Relaxed structures: P21/c LaTaO4(100) on F-43m AlP(110)

1 cell of LaTaO4(100) on 2 of AlP(110), with [010] along [001]; the film is strained by −0.9% and −1.8% in the plane and +1.4% along its normal. The learned potential PET-MAD placed the film on the substrate, for up to three pairs of terminations. DFT then relaxed up to 6 Å on each side of the interface, with the rest of the substrate held and the rest of the film rigid, and the same atoms of each slab alone.

The interface (20 Al, 12 La, 48 O, 20 P and 12 Ta atoms), relaxed in r2SCAN+rVV10:
112
Lattice="0 5.4636 0 -7.7267 0 0 0 0 53.76" pbc="T T F"
P -3.868 1.223 6.742
P -0.005 1.223 6.742
Al -5.799 2.326 7.35
Al -1.936 2.326 7.35
Al -3.864 0.003 8.764
Al -0.001 0.003 8.764
P -5.797 4.099 8.859
P -1.934 4.099 8.859
P -3.863 1.342 10.758
P 0 1.342 10.758
Al -5.794 2.717 10.796
Al -1.93 2.717 10.796
Al -3.863 0 12.704
Al 0 0 12.704
P -5.795 4.098 12.704
P -1.932 4.098 12.704
P -3.863 1.366 14.636
P 0 1.366 14.636
Al -5.795 2.732 14.636
Al -1.932 2.732 14.636
Al -3.863 0 16.568
Al 0 0 16.568
P -5.795 4.098 16.568
P -1.932 4.098 16.568
P -3.863 1.366 18.499
P 0 1.366 18.499
Al -5.795 2.732 18.499
Al -1.932 2.732 18.499
P -5.796 4.122 20.41
P -1.931 4.102 20.39
Al -3.853 0.016 20.465
Al -0.01 0.018 20.465
Al -5.792 2.706 22.289
Al -1.936 2.773 22.316
P -7.725 1.359 22.446
P -3.865 1.356 22.447
P -1.941 4.255 24.129
P -5.787 3.83 24.299
Al -7.572 5.277 24.3
Al -4.024 5.292 24.317
La -1.938 1.963 25.888
O -7.543 0.603 25.951
O -4.063 0.612 25.975
O -0.218 3.337 26.716
La -5.798 2.23 26.897
O -3.595 3.355 26.874
O -1.939 0.115 27.589
Ta -0.076 4.935 27.705
O -5.797 4.647 27.753
Ta -3.809 4.975 27.779
O -4.268 1.311 28.712
O -7.341 1.163 28.774
O -0.464 3.921 29.259
O -3.508 4.159 29.501
O -2.006 1.805 30.29
Ta -0.122 2.285 30.311
Ta -3.955 2.365 30.324
O -5.867 2.768 30.348
O -4.136 0.993 31.642
O -0.249 3.597 31.658
La -5.921 4.914 31.723
La -2.053 5.149 31.729
O -7.689 1.021 31.975
O -3.82 3.58 31.974
O -2.185 0.85 33.781
O -6.057 3.752 33.786
La -0.094 2.181 34.034
La -3.956 2.422 34.042
O -5.735 0.872 34.109
O -1.897 3.739 34.106
O -0.165 0.054 35.405
O -4.035 4.552 35.421
Ta -5.979 4.947 35.409
Ta -2.108 5.12 35.414
O -2.668 1.408 36.245
O -6.551 3.201 36.254
O -5.718 0.468 37.077
O -1.83 4.134 37.074
O -0.489 1.816 37.922
Ta -6.273 2.215 37.916
Ta -2.402 2.387 37.919
O -4.346 2.77 37.914
O -2.641 0.993 39.21
O -6.48 3.597 39.227
La -4.425 4.914 39.291
La -0.558 5.149 39.298
O -6.194 1.021 39.544
O -2.325 3.58 39.542
O -0.69 0.85 41.349
O -4.562 3.752 41.355
La -6.326 2.181 41.602
La -2.46 2.422 41.61
O -4.24 0.872 41.678
O -0.402 3.739 41.674
O -6.405 0.064 42.975
O -2.544 4.539 42.987
Ta -4.507 4.926 42.97
Ta -0.644 5.141 42.973
O -1.194 1.403 43.832
O -5.059 3.206 43.838
O -4.191 0.469 44.623
O -0.321 4.136 44.62
O -6.748 1.834 45.487
O -2.884 2.768 45.485
Ta -4.822 2.207 45.566
Ta -0.959 2.397 45.566
La -2.986 4.944 46.569
La -6.846 5.123 46.57
O -1.15 0.908 46.725
O -5.011 3.694 46.73
O -4.741 0.983 47.066
O -0.876 3.621 47.063

The strained slab of P21/c LaTaO4(100) alone (12 La, 48 O and 12 Ta atoms), relaxed in r2SCAN+rVV10:
72
Lattice="0 5.4636 0 -7.7267 0 0 0 0 34.56" pbc="T T F"
O -3.653 0.851 6.873
O -7.517 3.673 6.877
O -7.233 0.919 7.216
O -3.369 3.606 7.212
La -1.55 2.165 7.375
La -5.41 2.358 7.374
Ta -7.438 4.891 8.377
Ta -3.574 5.095 8.378
O -5.502 4.527 8.459
O -1.639 5.462 8.459
O -4.18 1.369 9.318
O -0.326 3.158 9.324
O -7.189 0.425 10.11
O -3.325 4.096 10.105
O -5.833 2.759 10.939
O -1.97 1.766 10.95
Ta -7.726 2.153 10.975
Ta -3.864 2.368 10.976
O -4.132 0.953 12.259
O -0.245 3.558 12.275
La -5.917 4.874 12.34
La -2.049 5.11 12.346
O -7.685 0.981 12.592
O -3.816 3.541 12.591
O -2.181 0.811 14.398
O -6.053 3.712 14.403
O -5.731 0.832 14.726
La -0.09 2.142 14.651
La -3.952 2.383 14.659
O -1.893 3.699 14.723
O -0.161 0.015 16.022
O -4.031 4.513 16.038
Ta -5.975 4.908 16.026
Ta -2.104 5.08 16.031
O -2.664 1.369 16.862
O -6.547 3.162 16.871
O -5.714 0.429 17.694
O -1.826 4.095 17.691
O -0.485 1.777 18.539
Ta -6.269 2.176 18.533
Ta -2.398 2.348 18.536
O -4.342 2.731 18.53
O -2.637 0.953 19.827
O -6.476 3.558 19.843
La -4.421 4.874 19.908
La -0.554 5.11 19.915
O -6.19 0.981 20.161
O -2.321 3.541 20.159
O -0.686 0.811 21.966
O -4.558 3.712 21.972
La -6.322 2.142 22.219
La -2.456 2.383 22.227
O -4.236 0.832 22.294
O -0.398 3.699 22.291
O -6.401 0.024 23.592
O -2.539 4.5 23.604
Ta -4.503 4.887 23.587
Ta -0.641 5.102 23.59
O -1.19 1.363 24.449
O -5.055 3.166 24.455
O -4.186 0.429 25.24
O -0.317 4.097 25.237
O -6.744 1.795 26.103
O -2.88 2.729 26.102
Ta -4.818 2.168 26.183
Ta -0.955 2.358 26.183
La -2.982 4.905 27.186
La -6.842 5.083 27.187
O -1.146 0.869 27.341
O -5.007 3.654 27.347
O -4.737 0.944 27.683
O -0.872 3.582 27.68
